Relaxed structures from a DFT study of an adlayer of NH2 on Al-terminated RuAl(100)

They can include metastable forms and reference structures, such as a clean host or a free molecule. Learned potentials proposed many of the starting structures, and made any amorphous part.

A slab (Al48H26N13Ru36), relaxed in rev-vdW-DF2 with the first 48 atoms held:
123
Lattice="10.7907 0 0 -4.1503 9.9606 0 0 0 25" pbc="T T F"
Al 0 0 6
Al 4.15 0.83 6
Al 8.3 1.66 6
Al 1.66 2.49 6
Al 5.81 3.32 6
Al -0.83 4.15 6
Al 3.32 4.98 6
Al 7.471 5.81 6
Al 0.83 6.64 6
Al 4.98 7.471 6
Al -1.66 8.3 6
Al 2.49 9.131 6
Ru 2.075 0.415 7.496
Ru 6.225 1.245 7.496
Ru -0.415 2.075 7.496
Ru 3.735 2.905 7.496
Ru 7.886 3.735 7.496
Ru 1.245 4.565 7.496
Ru 5.395 5.395 7.496
Ru -1.245 6.225 7.496
Ru 2.905 7.056 7.496
Ru 7.055 7.886 7.496
Ru 0.415 8.716 7.496
Ru 4.565 9.546 7.496
Al 0 0 8.993
Al 4.15 0.83 8.993
Al 8.3 1.66 8.993
Al 1.66 2.49 8.993
Al 5.81 3.32 8.993
Al -0.83 4.15 8.993
Al 3.32 4.98 8.993
Al 7.471 5.81 8.993
Al 0.83 6.64 8.993
Al 4.98 7.471 8.993
Al -1.66 8.3 8.993
Al 2.49 9.131 8.993
Ru 2.075 0.415 10.489
Ru 6.225 1.245 10.489
Ru -0.415 2.075 10.489
Ru 3.735 2.905 10.489
Ru 7.886 3.735 10.489
Ru 1.245 4.565 10.489
Ru 5.395 5.395 10.489
Ru -1.245 6.225 10.489
Ru 2.905 7.056 10.489
Ru 7.055 7.886 10.489
Ru 0.415 8.716 10.489
Ru 4.565 9.546 10.489
Al 8.297 1.656 11.944
Al 0.831 6.641 11.941
Al 4.157 0.823 11.987
Al 1.638 2.506 12.017
Al 5.802 3.348 11.975
Al -0.833 4.153 11.999
Al 3.331 4.956 11.979
Al 7.494 5.795 12.02
Al 4.973 7.473 11.989
Al -1.688 8.299 11.978
Al 2.491 9.134 12.004
Al -4.12 9.959 11.976
Ru 2.086 0.409 13.495
Ru 6.25 1.307 13.464
Ru -0.489 2.047 13.502
Ru 3.746 2.896 13.491
Ru 7.888 3.648 13.519
Ru 1.24 4.646 13.511
Ru 5.389 5.402 13.5
Ru -1.165 6.258 13.517
Ru 2.876 7.003 13.457
Ru 7.044 7.889 13.499
Ru 0.376 8.666 13.458
Ru 4.611 9.588 13.459
Al 4.169 0.814 14.921
Al 1.663 2.49 14.895
Al 7.483 5.801 14.9
Al 4.96 7.482 14.926
Al 2.5 9.146 14.89
Al -0.834 4.149 14.956
Al 5.762 3.359 15.109
Al 3.345 4.943 15.099
Al -1.722 8.327 15.103
Al -4.101 9.957 15.101
Al 8.253 1.672 15.486
Al 0.804 6.629 15.489
N 1.767 8.048 16.319
N 7.337 0.252 16.371
N 9.85 1.091 16.446
N 7.121 2.89 16.509
N 4.544 4.149 16.46
N 1.966 5.419 16.48
N -0.751 7.253 16.495
N -2.923 9.139 16.465
H -0.234 1.793 16.697
H 7.376 3.859 16.748
H 1.679 4.465 16.738
H -1.527 6.626 16.745
N 4.347 0.68 16.815
N 1.778 2.442 16.764
N -0.772 4.096 16.833
N 7.38 5.859 16.779
N 4.78 7.592 16.818
H 6.475 0.467 16.89
H 2.616 7.812 16.851
H 1.231 8.742 16.857
H 3.731 9.529 16.91
H 3.97 3.532 17.049
H 5.094 4.767 17.07
H -3.289 8.391 17.067
H -2.566 9.894 17.064
H 2.506 1.894 17.219
H 6.617 6.386 17.203
H 9.609 0.613 17.325
H 2.327 5.846 17.344
H 3.677 0.135 17.363
H 4.589 1.503 17.372
H 6.757 2.467 17.373
H 1.102 2.819 17.428
H -1.441 3.561 17.385
H -0.407 4.866 17.391
H 4.521 6.78 17.384
H -0.496 7.752 17.358
H 5.4 8.174 17.386
H 8.005 5.478 17.489

A slab (Al48H26N13Ru36), relaxed in rev-vdW-DF2 with the first 48 atoms held:
123
Lattice="10.7907 0 0 -4.1503 9.9606 0 0 0 25" pbc="T T F"
Al 0 0 6
Al 4.15 0.83 6
Al 8.3 1.66 6
Al 1.66 2.49 6
Al 5.81 3.32 6
Al -0.83 4.15 6
Al 3.32 4.98 6
Al 7.471 5.81 6
Al 0.83 6.64 6
Al 4.98 7.471 6
Al -1.66 8.3 6
Al 2.49 9.131 6
Ru 2.075 0.415 7.496
Ru 6.225 1.245 7.496
Ru -0.415 2.075 7.496
Ru 3.735 2.905 7.496
Ru 7.886 3.735 7.496
Ru 1.245 4.565 7.496
Ru 5.395 5.395 7.496
Ru -1.245 6.225 7.496
Ru 2.905 7.056 7.496
Ru 7.055 7.886 7.496
Ru 0.415 8.716 7.496
Ru 4.565 9.546 7.496
Al 0 0 8.993
Al 4.15 0.83 8.993
Al 8.3 1.66 8.993
Al 1.66 2.49 8.993
Al 5.81 3.32 8.993
Al -0.83 4.15 8.993
Al 3.32 4.98 8.993
Al 7.471 5.81 8.993
Al 0.83 6.64 8.993
Al 4.98 7.471 8.993
Al -1.66 8.3 8.993
Al 2.49 9.131 8.993
Ru 2.075 0.415 10.489
Ru 6.225 1.245 10.489
Ru -0.415 2.075 10.489
Ru 3.735 2.905 10.489
Ru 7.886 3.735 10.489
Ru 1.245 4.565 10.489
Ru 5.395 5.395 10.489
Ru -1.245 6.225 10.489
Ru 2.905 7.056 10.489
Ru 7.055 7.886 10.489
Ru 0.415 8.716 10.489
Ru 4.565 9.546 10.489
Al 0.009 0.002 11.977
Al 4.177 0.818 11.954
Al 8.281 1.654 11.995
Al 1.669 2.496 11.984
Al 5.817 3.356 12.002
Al -0.853 4.165 11.961
Al 3.333 4.957 11.997
Al 7.443 5.822 12.011
Al 0.841 6.659 11.995
Al 4.998 7.473 11.977
Al -1.67 8.276 11.993
Al 2.488 9.124 12.007
Ru -0.436 2.123 13.45
Ru 2.143 0.41 13.452
Ru 6.21 1.254 13.513
Ru 3.766 2.84 13.489
Ru 7.888 3.766 13.499
Ru 1.192 4.562 13.476
Ru -1.254 6.209 13.505
Ru 2.943 7.047 13.482
Ru 7.034 7.886 13.532
Ru 0.408 8.736 13.5
Ru 4.575 9.524 13.48
Ru 5.379 5.471 13.589
Al 0.073 0.106 14.782
Al 8.324 1.662 14.913
Al 3.166 4.732 14.948
Al 0.83 6.648 14.922
Al -1.673 8.311 14.944
Al 1.636 2.423 15.034
Al 5.819 3.33 14.96
Al 4.139 0.831 15.147
Al -0.766 4.102 15.127
Al 2.475 9.19 15.09
Al 7.508 5.827 15.162
N 4.432 6.475 15.204
H 3.608 7.204 15.169
Al 5.514 8.01 15.846
H 4.193 5.987 16.105
N 2.849 1.622 16.418
N 0.457 3.233 16.426
N -2.006 4.911 16.416
N 1.213 9.941 16.45
N 3.793 8.654 16.587
N 6.498 9.609 16.63
N 8.302 1.609 16.81
N 5.817 3.308 16.847
N 0.831 6.636 16.808
N 6.579 6.682 16.759
N -1.658 8.271 16.844
N 3.126 4.637 16.854
H 2.33 0.994 17.042
H 3.134 2.432 16.988
H 1.121 3.802 16.975
H 8.359 4.177 16.995
H 0.7 9.251 17.014
H 3.897 9.582 17.043
H 5.844 0.612 17.105
H 7.458 2.103 17.132
H 0.07 2.532 17.067
H -1.557 5.58 17.057
H -0.9 7.628 17.126
H -3.474 9.246 17.132
H 10.044 0.192 17.25
H 9.08 2.001 17.345
H 3.991 4.338 17.313
H 0.723 5.772 17.339
H 6.077 6.004 17.344
H 7.353 7.088 17.307
H 3.355 8.02 17.27
H 5.238 2.689 17.413
H 2.661 5.37 17.39
H 1.304 7.317 17.404
H -1.471 9.136 17.359
H 6.323 3.937 17.47

A slab (Al48H28N14Ru36), relaxed in rev-vdW-DF2 with the first 48 atoms held:
126
Lattice="10.7907 0 0 -4.1503 9.9606 0 0 0 25" pbc="T T F"
Al 0 0 6
Al 4.15 0.83 6
Al 8.3 1.66 6
Al 1.66 2.49 6
Al 5.81 3.32 6
Al -0.83 4.15 6
Al 3.32 4.98 6
Al 7.471 5.81 6
Al 0.83 6.64 6
Al 4.98 7.471 6
Al -1.66 8.3 6
Al 2.49 9.131 6
Ru 2.075 0.415 7.496
Ru 6.225 1.245 7.496
Ru -0.415 2.075 7.496
Ru 3.735 2.905 7.496
Ru 7.886 3.735 7.496
Ru 1.245 4.565 7.496
Ru 5.395 5.395 7.496
Ru -1.245 6.225 7.496
Ru 2.905 7.056 7.496
Ru 7.055 7.886 7.496
Ru 0.415 8.716 7.496
Ru 4.565 9.546 7.496
Al 0 0 8.993
Al 4.15 0.83 8.993
Al 8.3 1.66 8.993
Al 1.66 2.49 8.993
Al 5.81 3.32 8.993
Al -0.83 4.15 8.993
Al 3.32 4.98 8.993
Al 7.471 5.81 8.993
Al 0.83 6.64 8.993
Al 4.98 7.471 8.993
Al -1.66 8.3 8.993
Al 2.49 9.131 8.993
Ru 2.075 0.415 10.489
Ru 6.225 1.245 10.489
Ru -0.415 2.075 10.489
Ru 3.735 2.905 10.489
Ru 7.886 3.735 10.489
Ru 1.245 4.565 10.489
Ru 5.395 5.395 10.489
Ru -1.245 6.225 10.489
Ru 2.905 7.056 10.489
Ru 7.055 7.886 10.489
Ru 0.415 8.716 10.489
Ru 4.565 9.546 10.489
Al 8.277 1.684 11.935
Al 3.334 4.952 11.93
Al 0.797 6.636 11.929
Al -4.114 9.949 11.936
Al 4.142 0.842 12.019
Al 1.644 2.518 12.026
Al 5.81 3.315 11.971
Al -0.798 4.144 12.025
Al 7.482 5.806 12.017
Al 4.973 7.469 12.001
Al -1.67 8.302 11.977
Al 2.498 9.132 12
Ru 2.836 6.954 13.423
Ru 4.636 9.635 13.431
Ru 2.043 0.417 13.495
Ru 6.253 1.278 13.498
Ru -0.489 1.969 13.515
Ru 3.743 2.963 13.519
Ru 7.884 3.7 13.487
Ru 5.361 5.356 13.471
Ru -1.195 6.247 13.514
Ru 7.062 7.916 13.489
Ru 0.397 8.668 13.454
Ru 1.344 4.7 13.568
Al 4.198 0.809 14.888
Al 1.644 2.489 14.907
Al -0.846 4.131 14.891
Al 7.435 5.837 14.894
Al 4.938 7.521 14.922
Al 2.553 9.115 14.893
Al 5.863 3.323 15.131
Al -1.672 8.32 15.074
Al 8.156 1.554 15.423
Al 6.652 9.832 15.39
Al 3.299 4.896 15.483
Al 0.672 6.521 15.504
N 1.645 8.002 16.22
N 4.262 6.326 16.315
N 9.829 1.242 16.409
N 5.761 8.485 16.449
N -2.524 9.48 16.447
N 7.356 0.137 16.477
H -0.395 2.086 16.457
N 7.211 2.898 16.498
N 4.43 3.649 16.501
N -0.862 7.188 16.527
H 2.173 0.374 16.572
N 1.729 5.303 16.631
H 1.044 8.753 16.612
H 4.028 2.727 16.701
H 8.045 3.501 16.727
H 5.187 6.027 16.689
H -1.647 6.564 16.744
N 4.402 0.618 16.802
N 1.6 2.475 16.827
N -1.06 4.132 16.791
H 1.206 4.439 16.816
N 7.174 5.878 16.802
H 6.356 7.721 16.782
H 6.474 0.355 16.951
H 2.286 7.755 16.983
H 3.802 6.811 17.094
H 3.757 9.552 17.14
H -1.039 5.047 17.236
H 4.94 1.3 17.339
H -0.404 3.563 17.333
H 7.222 4.976 17.276
H 5.208 8.755 17.269
H 3.683 0.273 17.438
H 9.63 0.992 17.39
H 1.252 1.695 17.379
H 6.897 2.49 17.389
H 2.326 2.933 17.373
H 4.77 4.039 17.391
H -0.609 7.678 17.395
H -2.729 9.095 17.38
H 7.523 6.564 17.475
H 1.975 5.685 17.558

A slab (Al48H28N14Ru36), relaxed in rev-vdW-DF2 with the first 48 atoms held:
126
Lattice="10.7907 0 0 -4.1503 9.9606 0 0 0 25" pbc="T T F"
Al 0 0 6
Al 4.15 0.83 6
Al 8.3 1.66 6
Al 1.66 2.49 6
Al 5.81 3.32 6
Al -0.83 4.15 6
Al 3.32 4.98 6
Al 7.471 5.81 6
Al 0.83 6.64 6
Al 4.98 7.471 6
Al -1.66 8.3 6
Al 2.49 9.131 6
Ru 2.075 0.415 7.496
Ru 6.225 1.245 7.496
Ru -0.415 2.075 7.496
Ru 3.735 2.905 7.496
Ru 7.886 3.735 7.496
Ru 1.245 4.565 7.496
Ru 5.395 5.395 7.496
Ru -1.245 6.225 7.496
Ru 2.905 7.056 7.496
Ru 7.055 7.886 7.496
Ru 0.415 8.716 7.496
Ru 4.565 9.546 7.496
Al 0 0 8.993
Al 4.15 0.83 8.993
Al 8.3 1.66 8.993
Al 1.66 2.49 8.993
Al 5.81 3.32 8.993
Al -0.83 4.15 8.993
Al 3.32 4.98 8.993
Al 7.471 5.81 8.993
Al 0.83 6.64 8.993
Al 4.98 7.471 8.993
Al -1.66 8.3 8.993
Al 2.49 9.131 8.993
Ru 2.075 0.415 10.489
Ru 6.225 1.245 10.489
Ru -0.415 2.075 10.489
Ru 3.735 2.905 10.489
Ru 7.886 3.735 10.489
Ru 1.245 4.565 10.489
Ru 5.395 5.395 10.489
Ru -1.245 6.225 10.489
Ru 2.905 7.056 10.489
Ru 7.055 7.886 10.489
Ru 0.415 8.716 10.489
Ru 4.565 9.546 10.489
Al 8.279 1.646 11.94
Al 0.811 6.628 11.919
Al 4.159 0.841 11.987
Al 1.651 2.517 12.003
Al 5.786 3.381 11.994
Al -0.798 4.166 12.004
Al 3.338 4.942 11.961
Al 7.441 5.791 12.035
Al 4.992 7.456 12
Al -1.681 8.281 11.959
Al 2.498 9.151 11.992
Al -4.127 9.953 11.962
Ru 2.837 7.021 13.374
Ru 0.387 8.647 13.439
Ru 2.099 0.375 13.455
Ru 6.222 1.311 13.465
Ru -0.513 2.049 13.479
Ru 3.752 2.912 13.545
Ru 7.896 3.671 13.476
Ru -1.175 6.247 13.515
Ru 7.074 7.892 13.505
Ru 4.621 9.589 13.48
Ru 1.318 4.712 13.574
Ru 5.251 5.41 13.622
Al 1.585 2.423 14.742
Al 4.167 0.776 14.895
Al -0.783 4.12 14.92
Al 7.466 5.795 14.864
Al 2.536 9.216 14.88
Al 5.11 7.668 15.005
Al 0.112 0.009 15.085
Al 5.845 3.281 15.141
Al -1.683 8.294 15.087
Al 8.385 1.504 15.408
Al 0.793 6.479 15.535
N 4.248 5.815 15.553
H 3.462 6.47 15.693
Al 3.091 4.211 15.889
N 1.773 7.996 16.203
N 7.399 0.208 16.445
N 7.365 2.869 16.367
H 4.846 5.848 16.389
N 9.97 1.091 16.51
H 7.943 3.705 16.483
N -0.768 7.16 16.503
N -2.81 9.181 16.456
N 1.992 2.613 16.596
H 1.124 8.676 16.631
H -0.108 1.802 16.695
H -1.614 6.601 16.738
N 4.15 0.571 16.809
N 4.69 3.571 16.793
N -0.754 4.094 16.84
N 7.332 5.911 16.751
N 1.817 5.353 16.861
H 2.492 7.822 16.916
N 5.073 7.958 16.923
H 3.818 9.438 16.903
H 2.633 1.896 16.967
H -2.431 9.946 17.025
H 6.719 0.557 17.121
H 6.7 6.641 17.096
H -3.198 8.488 17.107
H 1.052 4.762 17.231
H 7.113 2.567 17.32
H 4.535 2.672 17.26
H 1.326 2.915 17.31
H -1.14 3.285 17.328
H -1.064 4.926 17.343
H -0.57 9.816 17.263
H 4.953 0.733 17.418
H 9.743 0.67 17.421
H -0.516 7.646 17.377
H 5.623 8.674 17.396
H 5.177 4.182 17.46
H 7.39 5.175 17.453
H 2.166 5.913 17.649
H 4.719 7.325 17.645

A slab (Al48H28N14Ru36), relaxed in rev-vdW-DF2 with the first 48 atoms held:
126
Lattice="10.7907 0 0 -4.1503 9.9606 0 0 0 25" pbc="T T F"
Al 0 0 6
Al 4.15 0.83 6
Al 8.3 1.66 6
Al 1.66 2.49 6
Al 5.81 3.32 6
Al -0.83 4.15 6
Al 3.32 4.98 6
Al 7.471 5.81 6
Al 0.83 6.64 6
Al 4.98 7.471 6
Al -1.66 8.3 6
Al 2.49 9.131 6
Ru 2.075 0.415 7.496
Ru 6.225 1.245 7.496
Ru -0.415 2.075 7.496
Ru 3.735 2.905 7.496
Ru 7.886 3.735 7.496
Ru 1.245 4.565 7.496
Ru 5.395 5.395 7.496
Ru -1.245 6.225 7.496
Ru 2.905 7.056 7.496
Ru 7.055 7.886 7.496
Ru 0.415 8.716 7.496
Ru 4.565 9.546 7.496
Al 0 0 8.993
Al 4.15 0.83 8.993
Al 8.3 1.66 8.993
Al 1.66 2.49 8.993
Al 5.81 3.32 8.993
Al -0.83 4.15 8.993
Al 3.32 4.98 8.993
Al 7.471 5.81 8.993
Al 0.83 6.64 8.993
Al 4.98 7.471 8.993
Al -1.66 8.3 8.993
Al 2.49 9.131 8.993
Ru 2.075 0.415 10.489
Ru 6.225 1.245 10.489
Ru -0.415 2.075 10.489
Ru 3.735 2.905 10.489
Ru 7.886 3.735 10.489
Ru 1.245 4.565 10.489
Ru 5.395 5.395 10.489
Ru -1.245 6.225 10.489
Ru 2.905 7.056 10.489
Ru 7.055 7.886 10.489
Ru 0.415 8.716 10.489
Ru 4.565 9.546 10.489
Al 4.153 0.852 11.919
Al 7.474 5.835 11.94
Al 8.273 1.659 12.003
Al 1.67 2.517 11.959
Al 5.809 3.285 12.004
Al -0.814 4.132 11.962
Al 3.328 5.014 12.035
Al 0.848 6.635 11.999
Al 4.915 7.47 11.995
Al -1.675 8.287 11.992
Al 2.534 9.129 11.961
Al 6.634 9.948 11.987
Ru 2.127 0.469 13.439
Ru 0.424 8.792 13.375
Ru -0.368 2.068 13.455
Ru 3.743 2.831 13.516
Ru 7.872 3.836 13.479
Ru 1.246 4.546 13.505
Ru 5.459 5.409 13.476
Ru -1.265 6.158 13.479
Ru 6.994 7.862 13.464
Ru 4.566 9.528 13.546
Ru 6.119 1.121 13.574
Ru 2.837 7.182 13.622
Al 8.334 1.756 14.742
Al 0.057 0.006 14.895
Al 5.856 3.288 14.921
Al 3.333 4.989 14.864
Al -1.719 8.228 14.88
Al 0.696 6.446 15.004
Al 1.658 2.515 15.087
Al -0.796 4.043 15.084
Al 5.03 7.453 15.14
Al 7.647 5.793 15.408
Al 4.282 0.925 15.534
N 2.081 7.95 15.553
H 1.175 8.425 15.694
Al 3.115 9.637 15.888
N -0.886 9.397 16.208
N 5.995 6.209 16.366
N -2.329 7.203 16.442
H 2.281 7.384 16.387
N 3.056 2.104 16.506
N 0.405 3.212 16.455
N 8.639 4.489 16.51
H 5.449 5.352 16.481
N 8.318 1.307 16.595
H -1.762 9.733 16.638
H 3.248 3.1 16.738
H 8.257 3.558 16.695
N 0.239 0.099 16.81
N 5.892 3.273 16.841
N 3.172 5.07 16.75
N 4.321 8.408 16.793
N 5.721 0.417 16.856
N 0.413 6.368 16.923
H -1.437 6.96 16.902
H -0.448 8.798 16.919
H 9.227 0.99 16.964
H -0.155 2.566 17.022
H 0.894 3.837 17.107
H 2.255 5.371 17.095
H -2.913 7.7 17.116
H 5.973 1.351 17.223
H 0.688 0.898 17.261
H 7.783 1.802 17.312
H 5.006 3.235 17.345
H 6.492 3.937 17.331
H 6.177 6.556 17.319
H 5.091 8.9 17.258
H 2.707 1.685 17.381
H -1.851 4.861 17.421
H -0.035 5.582 17.393
H -3.757 9.257 17.421
H 3.874 5.297 17.453
H 3.947 7.725 17.462
H 0.867 6.932 17.645
H 1.187 9.842 17.645

A slab (Al48H28N14Ru36), relaxed in rev-vdW-DF2 with the first 48 atoms held:
126
Lattice="10.7907 0 0 -4.1503 9.9606 0 0 0 25" pbc="T T F"
Al 0 0 6
Al 4.15 0.83 6
Al 8.3 1.66 6
Al 1.66 2.49 6
Al 5.81 3.32 6
Al -0.83 4.15 6
Al 3.32 4.98 6
Al 7.471 5.81 6
Al 0.83 6.64 6
Al 4.98 7.471 6
Al -1.66 8.3 6
Al 2.49 9.131 6
Ru 2.075 0.415 7.496
Ru 6.225 1.245 7.496
Ru -0.415 2.075 7.496
Ru 3.735 2.905 7.496
Ru 7.886 3.735 7.496
Ru 1.245 4.565 7.496
Ru 5.395 5.395 7.496
Ru -1.245 6.225 7.496
Ru 2.905 7.056 7.496
Ru 7.055 7.886 7.496
Ru 0.415 8.716 7.496
Ru 4.565 9.546 7.496
Al 0 0 8.993
Al 4.15 0.83 8.993
Al 8.3 1.66 8.993
Al 1.66 2.49 8.993
Al 5.81 3.32 8.993
Al -0.83 4.15 8.993
Al 3.32 4.98 8.993
Al 7.471 5.81 8.993
Al 0.83 6.64 8.993
Al 4.98 7.471 8.993
Al -1.66 8.3 8.993
Al 2.49 9.131 8.993
Ru 2.075 0.415 10.489
Ru 6.225 1.245 10.489
Ru -0.415 2.075 10.489
Ru 3.735 2.905 10.489
Ru 7.886 3.735 10.489
Ru 1.245 4.565 10.489
Ru 5.395 5.395 10.489
Ru -1.245 6.225 10.489
Ru 2.905 7.056 10.489
Ru 7.055 7.886 10.489
Ru 0.415 8.716 10.489
Ru 4.565 9.546 10.489
Al 8.279 1.646 11.94
Al 0.811 6.63 11.92
Al 4.16 0.841 11.987
Al 1.651 2.515 12.003
Al 5.785 3.381 11.995
Al -0.798 4.166 12.004
Al 3.339 4.941 11.96
Al 7.442 5.791 12.035
Al 4.993 7.457 12
Al -1.68 8.281 11.959
Al 2.497 9.149 11.993
Al -4.127 9.953 11.963
Ru 2.84 7.016 13.375
Ru 0.385 8.648 13.441
Ru 2.1 0.374 13.455
Ru 6.223 1.31 13.464
Ru -0.514 2.049 13.48
Ru 3.751 2.912 13.547
Ru 7.896 3.671 13.475
Ru -1.174 6.247 13.517
Ru 7.074 7.892 13.506
Ru 4.619 9.588 13.48
Ru 1.318 4.709 13.569
Ru 5.253 5.41 13.62
Al 1.584 2.422 14.742
Al 4.168 0.776 14.895
Al -0.784 4.121 14.919
Al 7.468 5.795 14.864
Al 2.534 9.212 14.882
Al 5.111 7.669 15.006
Al 0.111 0.009 15.084
Al 5.845 3.282 15.139
Al -1.683 8.293 15.09
Al 8.386 1.505 15.409
N 4.25 5.817 15.549
Al 0.789 6.492 15.527
H 3.459 6.465 15.69
Al 3.097 4.208 15.884
N 1.773 7.999 16.212
N 7.399 0.21 16.442
N 7.365 2.87 16.365
H 4.846 5.851 16.387
N 9.97 1.09 16.511
H 7.945 3.704 16.483
N -0.769 7.162 16.509
N -2.808 9.184 16.456
N 1.995 2.61 16.596
H 1.129 8.68 16.642
H -0.106 1.799 16.696
N 7.327 5.909 16.75
H -1.613 6.599 16.74
N 4.151 0.575 16.811
N 4.693 3.574 16.796
N -0.756 4.093 16.838
N 1.81 5.349 16.839
H 2.493 7.819 16.923
N 5.073 7.961 16.924
H 3.817 9.44 16.901
H 2.637 1.891 16.962
H -2.425 9.949 17.021
H 6.716 0.557 17.118
H 6.7 6.644 17.094
H -3.196 8.493 17.108
H 1.042 4.756 17.2
H 7.112 2.567 17.317
H 4.535 2.677 17.265
H 1.335 2.913 17.315
H -1.133 3.281 17.328
H -1.067 4.923 17.344
H -0.558 9.81 17.262
H 4.952 0.746 17.42
H 9.743 0.668 17.422
H -0.517 7.643 17.385
H 5.626 8.676 17.395
H 5.181 4.185 17.462
H 7.38 5.173 17.452
H 2.153 5.904 17.634
H 4.725 7.325 17.647

A slab (Al48H30N15Ru36), relaxed in rev-vdW-DF2 with the first 48 atoms held:
129
Lattice="10.7907 0 0 -4.1503 9.9606 0 0 0 25" pbc="T T F"
Al 0 0 6
Al 4.15 0.83 6
Al 8.3 1.66 6
Al 1.66 2.49 6
Al 5.81 3.32 6
Al -0.83 4.15 6
Al 3.32 4.98 6
Al 7.471 5.81 6
Al 0.83 6.64 6
Al 4.98 7.471 6
Al -1.66 8.3 6
Al 2.49 9.131 6
Ru 2.075 0.415 7.496
Ru 6.225 1.245 7.496
Ru -0.415 2.075 7.496
Ru 3.735 2.905 7.496
Ru 7.886 3.735 7.496
Ru 1.245 4.565 7.496
Ru 5.395 5.395 7.496
Ru -1.245 6.225 7.496
Ru 2.905 7.056 7.496
Ru 7.055 7.886 7.496
Ru 0.415 8.716 7.496
Ru 4.565 9.546 7.496
Al 0 0 8.993
Al 4.15 0.83 8.993
Al 8.3 1.66 8.993
Al 1.66 2.49 8.993
Al 5.81 3.32 8.993
Al -0.83 4.15 8.993
Al 3.32 4.98 8.993
Al 7.471 5.81 8.993
Al 0.83 6.64 8.993
Al 4.98 7.471 8.993
Al -1.66 8.3 8.993
Al 2.49 9.131 8.993
Ru 2.075 0.415 10.489
Ru 6.225 1.245 10.489
Ru -0.415 2.075 10.489
Ru 3.735 2.905 10.489
Ru 7.886 3.735 10.489
Ru 1.245 4.565 10.489
Ru 5.395 5.395 10.489
Ru -1.245 6.225 10.489
Ru 2.905 7.056 10.489
Ru 7.055 7.886 10.489
Ru 0.415 8.716 10.489
Ru 4.565 9.546 10.489
Al 1.668 2.526 11.912
Al 4.972 7.434 11.913
Al 0 0 11.967
Al 4.161 0.82 11.957
Al 8.335 1.684 12.001
Al 5.83 3.375 12.01
Al -0.873 4.167 12
Al 3.32 4.981 12.024
Al 7.513 5.793 12
Al 0.81 6.585 12.009
Al -1.695 8.276 12.001
Al 2.48 9.141 11.956
Ru 2.056 0.545 13.434
Ru 6.227 1.257 13.434
Ru 0.414 8.703 13.433
Ru 4.585 9.416 13.434
Ru -0.327 2.094 13.512
Ru 3.709 2.885 13.467
Ru 1.197 4.458 13.544
Ru 5.443 5.503 13.545
Ru 2.93 7.076 13.469
Ru 6.968 7.866 13.511
Ru 7.867 3.738 13.558
Ru -1.226 6.223 13.558
Al 8.332 1.437 14.818
Al -1.692 8.524 14.817
Al 5.774 3.292 14.93
Al 0.864 6.667 14.93
Al 4.234 0.785 15.005
Al 3.32 4.98 15.016
Al 2.41 9.175 15.005
Al 6.638 9.96 15.096
Al -0.795 3.969 15.168
Al 7.436 5.988 15.167
Al 1.824 2.407 15.481
Al 4.812 7.551 15.482
N 8.126 3.809 15.702
N -1.483 6.153 15.702
H 8.064 2.925 16.257
H -1.427 7.037 16.258
N 1.242 9.953 16.336
N 2.286 4.032 16.444
H 7.765 4.485 16.429
H -1.121 5.476 16.428
N 4.351 5.927 16.448
N 0.506 1.325 16.459
N 3.182 1.492 16.467
N 3.457 8.468 16.471
N 6.131 8.633 16.459
H 1.583 4.753 16.639
H 5.054 5.206 16.642
N 8.239 1.264 16.736
H -0.212 2.001 16.748
H 6.849 7.955 16.745
N -1.606 8.695 16.735
H 2.873 0.575 16.847
N 5.686 3.161 16.831
N 0.954 6.798 16.831
H 5.744 0.74 16.942
H 0.894 9.188 16.924
H 3.766 9.383 16.853
N -0.508 3.979 17.12
N 7.149 5.98 17.119
H 7.381 1.52 17.235
H 3.813 1.905 17.151
H 2.824 8.052 17.151
H -0.75 8.447 17.241
H 0.914 0.934 17.319
H 4.778 3.288 17.277
H 2.768 3.846 17.334
H 3.869 6.112 17.338
H 1.862 6.667 17.277
H 5.725 9.022 17.319
H 9.025 1.39 17.372
H 6.329 3.731 17.389
H 0.308 6.233 17.39
H -2.394 8.579 17.369
H -1.317 3.78 17.712
H 0.335 3.831 17.671
H 6.305 6.13 17.669
H 7.957 6.181 17.711
